Relaxed surfaces of SiC (P63mc)

Miller indices refer to the conventional cell with roughly a = 3.1 Å, c = 10.1 Å. A slab's termination, or an adsorbate's site, needn't be the most stable one. Unless it was free, the lattice is the bulk crystal's, which may come from another functional.

A (11-20) slab (20 C and 20 Si atoms), relaxed in r2SCAN:
40
Lattice="5.3306 0 0 0 10.0766 0 0 0 19.8752" pbc="T T F"
C 0.006 1.848 6.83
C 5.325 6.887 6.83
C 1.75 4.34 6.916
C 3.58 9.379 6.916
Si 5.15 0.11 7.063
Si 1.584 2.609 7.106
Si 0.18 5.148 7.063
Si 3.746 7.648 7.106
Si 4.453 2.504 8.334
Si 0.878 7.542 8.334
C 2.687 1.859 8.384
C 4.438 4.391 8.375
Si 2.677 5.016 8.361
C 2.644 6.898 8.384
C 0.892 9.429 8.375
Si 2.653 10.054 8.361
Si 5.307 0.003 9.938
C 5.319 1.896 9.938
Si 1.779 2.518 9.938
C 1.809 4.415 9.938
Si 0.024 5.041 9.938
C 0.012 6.934 9.938
Si 3.552 7.556 9.938
C 3.522 9.453 9.938
C 2.687 1.859 11.491
Si 4.453 2.504 11.541
C 4.438 4.391 11.5
Si 2.677 5.016 11.515
C 2.644 6.898 11.491
Si 0.878 7.542 11.541
C 0.892 9.429 11.5
Si 2.653 10.054 11.515
Si 5.15 0.11 12.812
Si 1.584 2.609 12.769
Si 0.18 5.148 12.812
Si 3.746 7.648 12.769
C 0.006 1.848 13.046
C 1.75 4.34 12.959
C 5.325 6.887 13.046
C 3.58 9.379 12.959

A (11-20) slab with O added as an adsorbate (20 C, 1 O and 20 Si atoms), relaxed in r2SCAN with the first 24 atoms held:
41
Lattice="5.3306 0 0 0 10.0766 0 0 0 19.8752" pbc="T T F"
C 0.006 1.848 5.58
C 5.325 6.887 5.58
C 1.75 4.34 5.666
C 3.58 9.379 5.666
Si 5.15 0.11 5.813
Si 0.18 5.148 5.813
Si 1.584 2.609 5.856
Si 3.746 7.648 5.856
C 2.687 1.859 7.134
Si 4.453 2.504 7.084
C 4.438 4.391 7.125
Si 2.677 5.016 7.111
C 2.644 6.898 7.134
Si 0.878 7.542 7.084
C 0.892 9.429 7.125
Si 2.653 10.054 7.111
Si 5.307 0.003 8.688
C 5.319 1.896 8.688
Si 1.779 2.518 8.688
C 1.809 4.415 8.688
Si 0.024 5.041 8.688
C 0.012 6.934 8.688
Si 3.552 7.556 8.688
C 3.522 9.453 8.688
C 2.688 1.863 10.234
C 2.633 6.897 10.224
Si 2.639 10.066 10.219
Si 4.455 2.503 10.291
C 4.441 4.386 10.252
Si 2.678 5.022 10.255
Si 0.866 7.526 10.305
C 0.885 9.421 10.254
Si 1.598 2.623 11.518
Si 5.213 0.11 11.601
Si 0.178 5.147 11.573
Si 3.666 7.558 11.612
C 1.758 4.348 11.704
C 3.6 9.376 11.662
C 0.023 1.851 11.802
C 5.298 6.875 11.792
O 2.934 8.587 12.724

A (11-20) slab with O added as an adsorbate (20 C, 1 O and 20 Si atoms, net moment 2 μB), relaxed in r2SCAN with the first 24 atoms held:
41
Lattice="5.3306 0 0 0 10.0766 0 0 0 19.8752" pbc="T T F"
C 0.006 1.848 5.58
C 5.325 6.887 5.58
C 1.75 4.34 5.666
C 3.58 9.379 5.666
Si 5.15 0.11 5.813
Si 0.18 5.148 5.813
Si 1.584 2.609 5.856
Si 3.746 7.648 5.856
C 2.687 1.859 7.134
Si 4.453 2.504 7.084
C 4.438 4.391 7.125
Si 2.677 5.016 7.111
C 2.644 6.898 7.134
Si 0.878 7.542 7.084
C 0.892 9.429 7.125
Si 2.653 10.054 7.111
Si 5.307 0.003 8.688
C 5.319 1.896 8.688
Si 1.779 2.518 8.688
C 1.809 4.415 8.688
Si 0.024 5.041 8.688
C 0.012 6.934 8.688
Si 3.552 7.556 8.688
C 3.522 9.453 8.688
Si 4.306 2.572 10.127
C 2.609 1.857 10.195
C 4.414 4.42 10.201
C 0.945 9.447 10.239
Si 2.658 4.996 10.315
C 2.654 6.894 10.272
Si 0.904 7.564 10.292
Si 2.727 10.075 10.279
C 5.173 1.959 11.501
Si 0.211 5.027 11.548
Si 3.801 7.603 11.556
C 3.853 9.375 11.644
Si 1.593 2.348 11.718
Si 0.184 0.221 11.759
C 1.772 4.202 11.776
C 0.035 6.795 11.752
O 1.599 0.804 12.63

A (11-20) slab with O added as an adsorbate (20 C, 1 O and 20 Si atoms, net moment 2 μB), relaxed in r2SCAN with the first 24 atoms held:
41
Lattice="5.3306 0 0 0 10.0766 0 0 0 19.8752" pbc="T T F"
C 0.006 1.848 5.58
C 5.325 6.887 5.58
C 1.75 4.34 5.666
C 3.58 9.379 5.666
Si 5.15 0.11 5.813
Si 0.18 5.148 5.813
Si 1.584 2.609 5.856
Si 3.746 7.648 5.856
C 2.687 1.859 7.134
Si 4.453 2.504 7.084
C 4.438 4.391 7.125
Si 2.677 5.016 7.111
C 2.644 6.898 7.134
Si 0.878 7.542 7.084
C 0.892 9.429 7.125
Si 2.653 10.054 7.111
Si 5.307 0.003 8.688
C 5.319 1.896 8.688
Si 1.779 2.518 8.688
C 1.809 4.415 8.688
Si 0.024 5.041 8.688
C 0.012 6.934 8.688
Si 3.552 7.556 8.688
C 3.522 9.453 8.688
C 2.701 1.864 10.244
C 4.444 4.416 10.209
C 2.653 6.898 10.237
Si 0.904 7.542 10.232
C 0.905 9.418 10.238
Si 4.457 2.539 10.287
Si 2.677 5.014 10.273
Si 2.656 10.07 10.26
Si 5.161 0.106 11.536
Si 3.704 7.666 11.534
Si 1.617 2.587 11.554
C 1.635 4.353 11.64
C 5.285 6.84 11.644
C 0.038 1.827 11.74
C 3.582 9.394 11.709
Si 5.219 5.002 11.916
O 4.221 4.599 13.057

A (11-20) slab with O added as an adsorbate (20 C, 1 O and 20 Si atoms), relaxed in r2SCAN with the first 24 atoms held:
41
Lattice="5.3306 0 0 0 10.0766 0 0 0 19.8752" pbc="T T F"
C 0.006 1.848 5.58
C 5.325 6.887 5.58
C 1.75 4.34 5.666
C 3.58 9.379 5.666
Si 5.15 0.11 5.813
Si 0.18 5.148 5.813
Si 1.584 2.609 5.856
Si 3.746 7.648 5.856
C 2.687 1.859 7.134
Si 4.453 2.504 7.084
C 4.438 4.391 7.125
Si 2.677 5.016 7.111
C 2.644 6.898 7.134
Si 0.878 7.542 7.084
C 0.892 9.429 7.125
Si 2.653 10.054 7.111
Si 5.307 0.003 8.688
C 5.319 1.896 8.688
Si 1.779 2.518 8.688
C 1.809 4.415 8.688
Si 0.024 5.041 8.688
C 0.012 6.934 8.688
Si 3.552 7.556 8.688
C 3.522 9.453 8.688
Si 2.644 0.007 10.227
C 2.692 1.874 10.23
C 4.44 4.395 10.244
C 0.863 9.432 10.244
Si 4.463 2.501 10.298
Si 2.677 5.011 10.272
C 2.636 6.911 10.256
Si 0.867 7.554 10.277
Si 0.187 5.149 11.547
Si 1.624 2.575 11.577
Si 3.686 7.63 11.593
Si 5.278 0.129 11.691
C 1.758 4.339 11.72
C 0.007 1.886 11.799
C 5.299 6.911 11.768
C 3.47 9.489 11.883
O 2.499 0.085 12.574

A (11-20) slab with S added as an adsorbate (20 C, 1 S and 20 Si atoms), relaxed in r2SCAN with the first 24 atoms held:
41
Lattice="5.3306 0 0 0 10.0766 0 0 0 19.8752" pbc="T T F"
C 0.006 1.848 5.58
C 5.325 6.887 5.58
C 1.75 4.34 5.666
C 3.58 9.379 5.666
Si 5.15 0.11 5.813
Si 0.18 5.148 5.813
Si 1.584 2.609 5.856
Si 3.746 7.648 5.856
C 2.687 1.859 7.134
Si 4.453 2.504 7.084
C 4.438 4.391 7.125
Si 2.677 5.016 7.111
C 2.644 6.898 7.134
Si 0.878 7.542 7.084
C 0.892 9.429 7.125
Si 2.653 10.054 7.111
Si 5.307 0.003 8.688
C 5.319 1.896 8.688
Si 1.779 2.518 8.688
C 1.809 4.415 8.688
Si 0.024 5.041 8.688
C 0.012 6.934 8.688
Si 3.552 7.556 8.688
C 3.522 9.453 8.688
C 2.704 1.846 10.231
Si 4.448 2.545 10.185
C 4.421 4.394 10.18
C 2.623 6.93 10.248
Si 2.662 5.041 10.254
Si 0.832 7.504 10.347
C 0.872 9.459 10.289
Si 2.659 10.044 10.275
Si 5.14 0.118 11.617
Si 1.793 2.669 11.602
Si 3.728 7.635 11.56
C 1.727 4.394 11.664
Si 0.025 4.961 11.726
C 3.572 9.394 11.749
C 5.256 6.792 11.83
C 0.074 1.943 11.857
S 4.499 3.048 12.99

A (11-20) slab with S added as an adsorbate (20 C, 1 S and 20 Si atoms), relaxed in r2SCAN with the first 24 atoms held:
41
Lattice="5.3306 0 0 0 10.0766 0 0 0 19.8752" pbc="T T F"
C 0.006 1.848 5.58
C 5.325 6.887 5.58
C 1.75 4.34 5.666
C 3.58 9.379 5.666
Si 5.15 0.11 5.813
Si 0.18 5.148 5.813
Si 1.584 2.609 5.856
Si 3.746 7.648 5.856
C 2.687 1.859 7.134
Si 4.453 2.504 7.084
C 4.438 4.391 7.125
Si 2.677 5.016 7.111
C 2.644 6.898 7.134
Si 0.878 7.542 7.084
C 0.892 9.429 7.125
Si 2.653 10.054 7.111
Si 5.307 0.003 8.688
C 5.319 1.896 8.688
Si 1.779 2.518 8.688
C 1.809 4.415 8.688
Si 0.024 5.041 8.688
C 0.012 6.934 8.688
Si 3.552 7.556 8.688
C 3.522 9.453 8.688
C 2.682 1.858 10.245
C 4.401 4.379 10.225
C 2.658 6.886 10.214
Si 0.949 7.591 10.221
C 0.905 9.451 10.241
Si 4.441 2.499 10.283
Si 2.645 5.002 10.266
Si 2.668 10.059 10.282
Si 1.579 2.606 11.533
Si 5.133 0.11 11.555
Si 0.074 5.053 11.616
C 0.003 6.867 11.573
Si 3.681 7.603 11.554
C 1.712 4.34 11.706
C 3.575 9.364 11.74
C 5.323 1.848 11.788
S 4.648 6.393 13.276

A (11-20) slab (20 C and 20 Si atoms), relaxed in HSE06+D4 with the first 24 atoms held:
40
Lattice="5.3306 0 0 0 10.0766 0 0 0 19.8752" pbc="T T F"
C 0.006 1.848 5.58
C 5.325 6.887 5.58
C 1.75 4.34 5.666
C 3.58 9.379 5.666
Si 5.15 0.11 5.813
Si 0.18 5.148 5.813
Si 1.584 2.609 5.856
Si 3.746 7.648 5.856
C 2.687 1.859 7.134
Si 4.453 2.504 7.084
C 4.438 4.391 7.125
Si 2.677 5.016 7.111
C 2.644 6.898 7.134
Si 0.878 7.542 7.084
C 0.892 9.429 7.125
Si 2.653 10.054 7.111
Si 5.307 0.003 8.688
C 5.319 1.896 8.688
Si 1.779 2.518 8.688
C 1.809 4.415 8.688
Si 0.024 5.041 8.688
C 0.012 6.934 8.688
Si 3.552 7.556 8.688
C 3.522 9.453 8.688
C 2.688 1.857 10.228
C 4.432 4.389 10.235
Si 2.677 5.015 10.25
C 2.643 6.896 10.228
C 0.898 9.427 10.235
Si 2.654 10.054 10.25
Si 4.448 2.505 10.273
Si 0.883 7.543 10.273
Si 5.148 0.112 11.525
Si 1.574 2.612 11.482
Si 0.182 5.15 11.525
Si 3.756 7.65 11.482
C 1.745 4.338 11.685
C 3.586 9.376 11.685
C 0.006 1.845 11.765
C 5.325 6.883 11.765

A (11-20) slab with O added as an adsorbate (20 C, 1 O and 20 Si atoms), relaxed in HSE06+D4 with the first 24 atoms held:
41
Lattice="5.3306 0 0 0 10.0766 0 0 0 19.8752" pbc="T T F"
C 0.006 1.848 5.58
C 5.325 6.887 5.58
C 1.75 4.34 5.666
C 3.58 9.379 5.666
Si 5.15 0.11 5.813
Si 0.18 5.148 5.813
Si 1.584 2.609 5.856
Si 3.746 7.648 5.856
C 2.687 1.859 7.134
Si 4.453 2.504 7.084
C 4.438 4.391 7.125
Si 2.677 5.016 7.111
C 2.644 6.898 7.134
Si 0.878 7.542 7.084
C 0.892 9.429 7.125
Si 2.653 10.054 7.111
Si 5.307 0.003 8.688
C 5.319 1.896 8.688
Si 1.779 2.518 8.688
C 1.809 4.415 8.688
Si 0.024 5.041 8.688
C 0.012 6.934 8.688
Si 3.552 7.556 8.688
C 3.522 9.453 8.688
C 2.688 1.861 10.221
C 4.435 4.384 10.237
Si 2.678 5.021 10.24
C 2.632 6.893 10.209
C 0.892 9.418 10.237
Si 2.637 10.065 10.204
Si 4.448 2.504 10.273
Si 0.87 7.526 10.287
Si 1.587 2.625 11.481
Si 0.182 5.149 11.537
Si 5.207 0.114 11.556
Si 3.676 7.557 11.578
C 3.603 9.371 11.634
C 1.753 4.344 11.68
C 0.021 1.846 11.772
C 5.303 6.87 11.762
O 2.956 8.589 12.688

A (11-20) slab with S added as an adsorbate (20 C, 1 S and 20 Si atoms), relaxed in HSE06+D4 with the first 24 atoms held:
41
Lattice="5.3306 0 0 0 10.0766 0 0 0 19.8752" pbc="T T F"
C 0.006 1.848 5.58
C 5.325 6.887 5.58
C 1.75 4.34 5.666
C 3.58 9.379 5.666
Si 5.15 0.11 5.813
Si 0.18 5.148 5.813
Si 1.584 2.609 5.856
Si 3.746 7.648 5.856
C 2.687 1.859 7.134
Si 4.453 2.504 7.084
C 4.438 4.391 7.125
Si 2.677 5.016 7.111
C 2.644 6.898 7.134
Si 0.878 7.542 7.084
C 0.892 9.429 7.125
Si 2.653 10.054 7.111
Si 5.307 0.003 8.688
C 5.319 1.896 8.688
Si 1.779 2.518 8.688
C 1.809 4.415 8.688
Si 0.024 5.041 8.688
C 0.012 6.934 8.688
Si 3.552 7.556 8.688
C 3.522 9.453 8.688
C 2.705 1.841 10.219
Si 4.442 2.549 10.17
C 4.416 4.393 10.161
Si 2.663 5.041 10.239
C 2.622 6.929 10.236
Si 0.834 7.5 10.331
C 0.877 9.456 10.278
Si 2.659 10.041 10.259
Si 3.741 7.634 11.523
Si 5.132 0.125 11.574
Si 1.777 2.675 11.557
C 1.727 4.391 11.646
Si 0.025 4.953 11.693
C 3.58 9.39 11.724
C 0.071 1.942 11.822
C 5.254 6.781 11.8
S 4.49 3.054 12.931

A (11-20) slab (28 C and 28 Si atoms), relaxed in r2SCAN+rVV10:
56
Lattice="5.3242 0 0 0 10.063 0 0 0 22.9418" pbc="T T F"
C 0.006 1.847 6.825
C 5.318 6.878 6.825
C 1.748 4.336 6.918
C 3.576 9.368 6.918
Si 5.15 0.108 7.058
Si 1.587 2.604 7.103
Si 0.174 5.139 7.058
Si 3.737 7.635 7.103
Si 4.444 2.504 8.322
Si 0.881 7.535 8.322
C 2.682 1.859 8.384
C 4.431 4.387 8.371
Si 2.673 5.012 8.358
C 2.642 6.891 8.384
C 0.893 9.418 8.371
Si 2.651 10.044 8.358
Si 5.308 0.003 9.94
C 5.318 1.89 9.921
Si 1.775 2.516 9.943
C 1.792 4.408 9.935
Si 0.016 5.034 9.94
C 0.006 6.922 9.921
Si 3.549 7.547 9.943
C 3.532 9.439 9.935
C 2.668 1.88 11.471
Si 4.445 2.511 11.471
C 4.442 4.405 11.471
Si 2.665 5.025 11.471
C 2.656 6.911 11.471
Si 0.879 7.542 11.471
C 0.882 9.436 11.471
Si 2.659 10.056 11.471
Si 5.308 0.003 13.002
C 5.318 1.89 13.021
Si 1.775 2.516 12.999
C 1.792 4.408 13.007
Si 0.016 5.034 13.002
C 0.006 6.922 13.021
Si 3.549 7.547 12.999
C 3.532 9.439 13.007
C 2.682 1.859 14.558
Si 4.444 2.504 14.62
C 4.431 4.387 14.571
Si 2.673 5.012 14.584
C 2.642 6.891 14.558
Si 0.881 7.535 14.62
C 0.893 9.418 14.571
Si 2.651 10.044 14.584
Si 1.587 2.604 15.839
Si 3.737 7.635 15.839
Si 5.15 0.108 15.883
Si 0.174 5.139 15.883
C 1.748 4.336 16.024
C 3.576 9.368 16.024
C 0.006 1.847 16.117
C 5.318 6.878 16.117

A (11-20) slab (44 C and 44 Si atoms), relaxed in r2SCAN+rVV10 with the first 40 atoms held:
88
Lattice="5.3242 0 0 0 10.063 0 0 0 29.0897" pbc="T T F"
Si 2.662 0 11.471
C 2.662 1.886 11.471
Si 4.437 2.516 11.471
C 4.437 4.409 11.471
Si 2.662 5.032 11.471
C 2.662 6.918 11.471
Si 0.887 7.548 11.471
C 0.887 9.44 11.471
Si 0 0 13.008
C 0 1.886 13.008
Si 1.775 2.516 13.008
C 1.775 4.409 13.008
Si 0 5.032 13.008
C 0 6.918 13.008
Si 3.549 7.548 13.008
C 3.549 9.44 13.008
Si 2.662 0 14.545
C 2.662 1.886 14.545
Si 4.437 2.516 14.545
C 4.437 4.409 14.545
Si 2.662 5.032 14.545
C 2.662 6.918 14.545
Si 0.887 7.548 14.545
C 0.887 9.44 14.545
Si 0 0 16.082
C 0 1.886 16.082
Si 1.775 2.516 16.082
C 1.775 4.409 16.082
Si 0 5.032 16.082
C 0 6.918 16.082
Si 3.549 7.548 16.082
C 3.549 9.44 16.082
Si 2.662 0 17.619
C 2.662 1.886 17.619
Si 4.437 2.516 17.619
C 4.437 4.409 17.619
Si 2.662 5.032 17.619
C 2.662 6.918 17.619
Si 0.887 7.548 17.619
C 0.887 9.44 17.619
C 0.005 1.85 6.829
C 5.319 6.882 6.829
C 1.747 4.339 6.923
C 3.577 9.371 6.923
Si 5.151 0.111 7.062
Si 1.586 2.607 7.106
Si 0.173 5.142 7.062
Si 3.738 7.638 7.106
Si 4.442 2.507 8.325
Si 0.883 7.538 8.325
C 2.681 1.863 8.387
C 4.429 4.39 8.372
Si 2.672 5.016 8.362
C 2.644 6.894 8.387
C 0.895 9.422 8.372
Si 2.652 10.048 8.362
Si 5.312 0.006 9.942
C 5.316 1.894 9.924
Si 1.772 2.52 9.944
C 1.788 4.411 9.939
Si 0.012 5.037 9.942
C 0.009 6.925 9.924
Si 3.553 7.551 9.944
C 3.536 9.443 9.939
Si 5.312 0.006 19.147
Si 1.772 2.52 19.145
Si 0.012 5.037 19.147
Si 3.553 7.551 19.145
C 5.316 1.894 19.165
C 1.788 4.411 19.151
C 0.009 6.925 19.165
C 3.536 9.443 19.151
C 2.681 1.863 20.703
C 4.429 4.39 20.717
Si 2.672 5.016 20.728
C 2.644 6.894 20.703
C 0.895 9.422 20.717
Si 2.652 10.048 20.728
Si 4.442 2.507 20.765
Si 0.883 7.538 20.765
Si 5.151 0.111 22.028
Si 1.586 2.607 21.984
Si 0.173 5.142 22.028
Si 3.738 7.638 21.984
C 1.747 4.339 22.167
C 3.577 9.371 22.167
C 0.005 1.85 22.261
C 5.319 6.882 22.261
